Relaxed structures: InGaTe3

Films of InGaTe3 with (010) faces were cut to different thicknesses. Each has the bulk's composition, and bare surfaces. Indices refer to the conventional cell of the ordered crystal (Cc). The in-plane lattice was held at the bulk's, and all atoms relaxed.

InGaTe3 (Cc), relaxed in HSE06:
{"group": "Cc", "cell": {"a": 7.51, "b": 13.07, "c": 7.522, "beta": 110.38}, "sites": [["Ga", "4a", 0.4714, 0.2496, 0.0012], ["In", "4a", 0.4991, 0.4106, 0.5016], ["Te", "4a", 0.325, 0.416, 0.1017], ["Te", "4a", 0.3529, 0.2324, 0.6218], ["Te", "4a", 0.3865, 0.088, 0.1488]]}

InGaTe3 (Cc), relaxed in PBEsol:
{"group": "Cc", "cell": {"a": 7.366, "b": 12.791, "c": 7.408, "beta": 110.16}, "sites": [["Ga", "4a", 0.0263, 0.2508, 0.4989], ["In", "4a", 0.0017, 0.09, 0.9991], ["Te", "4a", 0.1069, 0.4166, 0.3437], ["Te", "4a", 0.1416, 0.2757, 0.8808], ["Te", "4a", 0.1887, 0.0844, 0.4024]]}

InGaTe3 (Cc), relaxed in r2SCAN:
{"group": "Cc", "cell": {"a": 7.516, "b": 13.057, "c": 7.526, "beta": 110.33}, "sites": [["Ga", "4a", 0.4718, 0.2492, 0.0016], ["In", "4a", 0.4991, 0.4106, 0.502], ["Te", "4a", 0.324, 0.4154, 0.1015], ["Te", "4a", 0.3529, 0.2316, 0.622], ["Te", "4a", 0.387, 0.0869, 0.1481]]}

The (010) surface of InGaTe3 (Cc), 6.4 Å film, relaxed in HSE06:
10
Lattice="7.5298 -0.0241 0 -2.6001 7.0498 0 0 0 17.2593" pbc="T T F"
Te -0.045 2.548 5.985
Te 2.511 5.684 7.085
In 7.318 0.348 7.654
Te 3.92 2.301 8.1
Ga -1.111 3.406 8.174
Ga 1.354 6.919 9.085
Te -1.145 5.838 9.159
In 2.253 3.885 9.606
Te 0.046 2.171 10.174
Te 2.42 6.061 11.274

The (010) surface of InGaTe3 (Cc), 6.4 Å film, relaxed in PBEsol:
10
Lattice="7.4106 -0.0029 0 -2.5395 6.9139 0 0 0 17.2593" pbc="T T F"
Te 0.078 2.575 6.066
Te 2.455 5.522 6.999
In 7.154 0.339 7.647
Te 3.837 2.289 8.01
Ga -1.091 3.336 8.242
Ga 1.345 6.791 9.017
Te -1.138 5.747 9.249
In 2.179 3.797 9.613
Te 0.02 2.067 10.26
Te 2.513 6.031 11.194

The (010) surface of InGaTe3 (Cc), 6.4 Å film, relaxed in r2SCAN:
10
Lattice="7.5276 -0.0206 0 -2.596 7.0538 0 0 0 17.2593" pbc="T T F"
Te -0.041 2.563 5.98
Te 2.512 5.69 7.07
In 7.318 0.357 7.652
Te 3.917 2.296 8.1
Ga -1.109 3.398 8.18
Ga 1.357 6.914 9.08
Te -1.145 5.834 9.16
In 2.256 3.894 9.607
Te 0.046 2.173 10.19
Te 2.424 6.079 11.28

The (010) surface of InGaTe3 (Cc), 12.8 Å film, relaxed in HSE06:
20
Lattice="7.5298 -0.0241 0 -2.6001 7.0498 0 0 0 23.6565" pbc="T T F"
Te 2.137 5.918 6.082
Te 0.305 2.302 6.782
In 4.256 6.859 7.545
Te 3.844 2.552 8.196
Ga 1.108 6.846 8.24
Ga -1.126 3.221 8.685
Te -1.171 5.848 9.078
Te 2.754 6.488 10.262
In 2.666 3.705 10.486
Te 0.148 2.474 10.932
Te 3.913 2.462 12.724
In -1.099 3.717 13.17
Te -1.011 6.5 13.395
Te 2.594 5.836 14.578
Ga 2.639 3.209 14.972
Ga 4.873 6.834 15.417
Te 0.08 2.564 15.46
In 0.491 6.871 16.111
Te 4.07 2.29 16.875
Te -1.628 5.93 17.574

The (010) surface of InGaTe3 (Cc), 12.8 Å film, relaxed in PBEsol:
20
Lattice="7.4106 -0.0029 0 -2.5395 6.9139 0 0 0 23.6565" pbc="T T F"
Te 2.088 5.722 6.209
Te 0.396 2.289 6.859
In 4.188 6.767 7.654
Te 3.752 2.543 8.164
Ga 1.078 6.739 8.337
Ga -1.108 3.142 8.755
Te -1.157 5.744 9.247
Te 2.733 6.456 10.37
In 2.652 3.665 10.507
Te 0.191 2.341 10.964
Te 3.897 2.34 12.693
In -1.054 3.667 13.15
Te -0.972 6.458 13.286
Te 2.548 5.743 14.41
Ga 2.597 3.141 14.902
Ga 4.783 6.738 15.319
Te 0.047 2.545 15.493
In 0.482 6.768 16.003
Te 4.102 2.287 16.797
Te -1.617 5.724 17.448

The (010) surface of InGaTe3 (Cc), 12.8 Å film, relaxed in r2SCAN:
20
Lattice="7.5276 -0.0206 0 -2.596 7.0538 0 0 0 23.6565" pbc="T T F"
Te 2.127 5.922 6.088
Te 0.302 2.306 6.772
In 4.254 6.865 7.557
Te 3.845 2.56 8.184
Ga 1.115 6.857 8.251
Ga -1.12 3.224 8.686
Te -1.16 5.851 9.09
Te 2.747 6.498 10.289
In 2.673 3.707 10.488
Te 0.156 2.461 10.929
Te 3.919 2.45 12.727
In -1.091 3.718 13.168
Te -1.017 6.509 13.368
Te 2.603 5.841 14.566
Ga 2.644 3.214 14.971
Ga 4.879 6.847 15.406
Te 0.081 2.571 15.472
In 0.491 6.875 16.099
Te 4.066 2.296 16.885
Te -1.637 5.932 17.568

The (010) surface of InGaTe3 (Cc), 19.2 Å film, relaxed in HSE06:
30
Lattice="7.5298 -0.0241 0 -2.6001 7.0498 0 0 0 30.0536" pbc="T T F"
Te 2.047 5.853 6.003
Te 0.225 2.232 6.664
In 4.183 6.79 7.434
Te 3.774 2.484 8.154
Ga 1.032 6.775 8.17
Ga 6.343 3.125 8.581
Te -1.256 5.772 8.973
Te 2.669 6.426 10.196
In 2.596 3.648 10.445
Te 0.093 2.355 10.805
Te 3.809 2.476 12.759
In -1.145 3.646 13.002
Te -0.995 6.369 13.014
Te 2.62 6.138 14.729
Ga 2.684 3.449 14.966
Ga -2.381 6.986 15.088
Te 0.155 2.625 15.324
Te 4.07 2.832 17.04
In 3.92 0.109 17.052
Te -1.256 6.013 17.294
Te 2.558 5.868 19.248
In 0.131 0.135 19.608
Te 0.204 2.914 19.857
Te 3.809 2.235 21.081
Ga 1.279 6.662 21.472
Ga 6.097 3.238 21.884
Te -1.291 6.021 21.899
In 1.719 3.277 22.62
Te 2.69 5.745 23.39
Te -0.417 2.34 24.051

The (010) surface of InGaTe3 (Cc), 19.2 Å film, relaxed in PBEsol:
30
Lattice="7.4106 -0.0029 0 -2.5395 6.9139 0 0 0 30.0536" pbc="T T F"
Te 1.966 5.662 6.2
Te 0.31 2.208 6.82
In 4.088 6.692 7.613
Te 3.671 2.485 8.186
Ga 0.968 6.68 8.333
Ga 6.235 3.061 8.729
Te -1.269 5.661 9.213
Te 2.615 6.409 10.371
In 2.565 3.619 10.53
Te 0.136 2.207 10.908
Te 3.788 2.363 12.786
Te -0.858 6.286 13.036
In -1.084 3.564 13.068
Te 2.604 6.074 14.617
Ga 2.678 3.409 14.957
Ga -2.297 6.868 15.096
Te 0.169 2.619 15.437
In 3.891 0.105 16.986
Te 4.117 2.828 17.017
Te -1.187 5.821 17.268
Te 2.571 5.663 19.146
In 0.129 0.164 19.524
Te 0.179 2.954 19.683
Te 3.706 2.203 20.84
Ga 1.26 6.52 21.324
Ga 5.943 3.221 21.72
Te -1.305 5.944 21.867
In 1.653 3.237 22.44
Te 2.746 5.664 23.233
Te -0.469 2.206 23.854

The (010) surface of InGaTe3 (Cc), 19.2 Å film, relaxed in r2SCAN:
30
Lattice="7.5276 -0.0206 0 -2.596 7.0538 0 0 0 30.0536" pbc="T T F"
Te 2.03 5.858 6.018
Te 0.221 2.238 6.663
In 4.179 6.798 7.447
Te 3.771 2.493 8.152
Ga 1.037 6.788 8.191
Ga 6.344 3.131 8.59
Te -1.252 5.775 8.987
Te 2.657 6.439 10.232
In 2.601 3.654 10.459
Te 0.099 2.347 10.811
Te 3.817 2.464 12.77
In -1.133 3.644 13.015
Te -0.995 6.374 13
Te 2.633 6.143 14.707
Ga 2.696 3.455 14.969
Ga -2.366 6.992 15.085
Te 0.167 2.627 15.346
In 3.928 0.106 17.039
Te 4.067 2.837 17.053
Te -1.245 6.001 17.284
Te 2.565 5.864 19.243
In 0.135 0.137 19.594
Te 0.192 2.923 19.821
Te 3.809 2.237 21.067
Ga 1.282 6.668 21.464
Ga 6.098 3.25 21.862
Te -1.291 6.031 21.901
In 1.713 3.281 22.607
Te 2.687 5.754 23.391
Te -0.436 2.341 24.036
